Relaxed crystal structures

NaCu3Mn4O12 (Im-3), relaxed in r2SCAN:
{"group": "Im-3", "cell": {"a": 7.137}, "sites": [["Na", "2a", 0, 0, 0], ["Cu", "6b", 0, 0.5, 0.5], ["Mn", "8c", 0.25, 0.25, 0.25], ["O", "24g", 0, 0.1814, 0.3076]]}

LiCu3Fe4O12 (Im-3), relaxed in r2SCAN:
{"group": "Im-3", "cell": {"a": 7.153}, "sites": [["Li", "2a", 0, 0, 0], ["Cu", "6b", 0, 0.5, 0.5], ["Fe", "8c", 0.25, 0.25, 0.25], ["O", "24g", 0, 0.181, 0.3068]]}

NaLi4Cu3O12 (C2/m), relaxed in r2SCAN:
{"group": "C2/m", "cell": {"a": 5.954, "b": 2.717, "c": 24.532, "beta": 102.55}, "sites": [["Cu", "2a", 0, 0, 0], ["Cu", "4i", 0.6392, 0, 0.2], ["Na", "2d", 0, 0.5, 0.5], ["Li", "4i", 0.3209, 0, 0.0997], ["Li", "4i", 0.9668, 0, 0.2979], ["O", "4i", 0.585, 0, 0.0503], ["O", "4i", 0.0577, 0, 0.1496], ["O", "4i", 0.2205, 0, 0.2508], ["O", "4i", 0.669, 0, 0.3472], ["O", "4i", 0.5915, 0, 0.3945], ["O", "4i", 0.7534, 0, 0.4414]]}

Na4Cu3MnO10(O2) (Cm), relaxed in r2SCAN:
{"group": "Cm", "cell": {"a": 7.092, "b": 8.049, "c": 11.465, "beta": 115.2}, "sites": [["Cu", "2a", 0, 0, 0], ["Cu", "4b", 0.0023, 0.3354, 0.0002], ["Na", "4b", 0.9106, 0.2114, 0.2321], ["Na", "4b", 0.1028, 0.1949, 0.776], ["Mn", "2a", 0.8288, 0, 0.4548], ["O", "4b", 0.101, 0.1674, 0.1159], ["O", "2a", 0.6168, 0, 0.1174], ["O", "4b", 0.9006, 0.1678, 0.8837], ["O", "2a", 0.3851, 0, 0.8825], ["O", "4b", 0.6874, 0.1618, 0.4096], ["O", "2a", -0.0089, 0, 0.3916], ["O", "2a", 0.955, 0, 0.6098], ["O", "4b", 0.4436, 0.0747, 0.6009]]}

Na4Cu3MnO10(O2) (P1), relaxed in r2SCAN:
{"group": "P1", "cell": {"a": 5.76, "b": 4.967, "c": 10.382, "alpha": 87.25, "beta": 101.03, "gamma": 96.21}, "sites": [["Cu", "1a", 0, 0, 0], ["Cu", "1a", 0.656, 0.3248, -0.0051], ["Cu", "1a", 0.3319, 0.6749, -0.0103], ["Na", "1a", 0.6349, 0.8828, 0.2339], ["Na", "1a", 0.1761, 0.4274, 0.228], ["Na", "1a", 0.7184, 0.7436, 0.7682], ["Na", "1a", 0.1113, 0.2873, 0.7686], ["Mn", "1a", 0.7527, 0.4361, 0.4544], ["O", "1a", 0.866, 0.1573, 0.1174], ["O", "1a", 0.2239, 0.8395, 0.1156], ["O", "1a", 0.5244, 0.4884, 0.1114], ["O", "1a", 0.117, 0.8484, 0.8728], ["O", "1a", 0.7895, 0.1647, 0.8773], ["O", "1a", 0.4531, 0.5007, 0.8721], ["O", "1a", 0.9344, 0.5845, 0.3691], ["O", "1a", 0.4972, 0.5398, 0.4032], ["O", "1a", 0.7363, 0.117, 0.4386], ["O", "1a", 0.8438, 0.507, 0.6067], ["O", "1a", 0.3363, 0.8436, 0.5969], ["O", "1a", 0.2517, 0.0563, 0.5745]]}
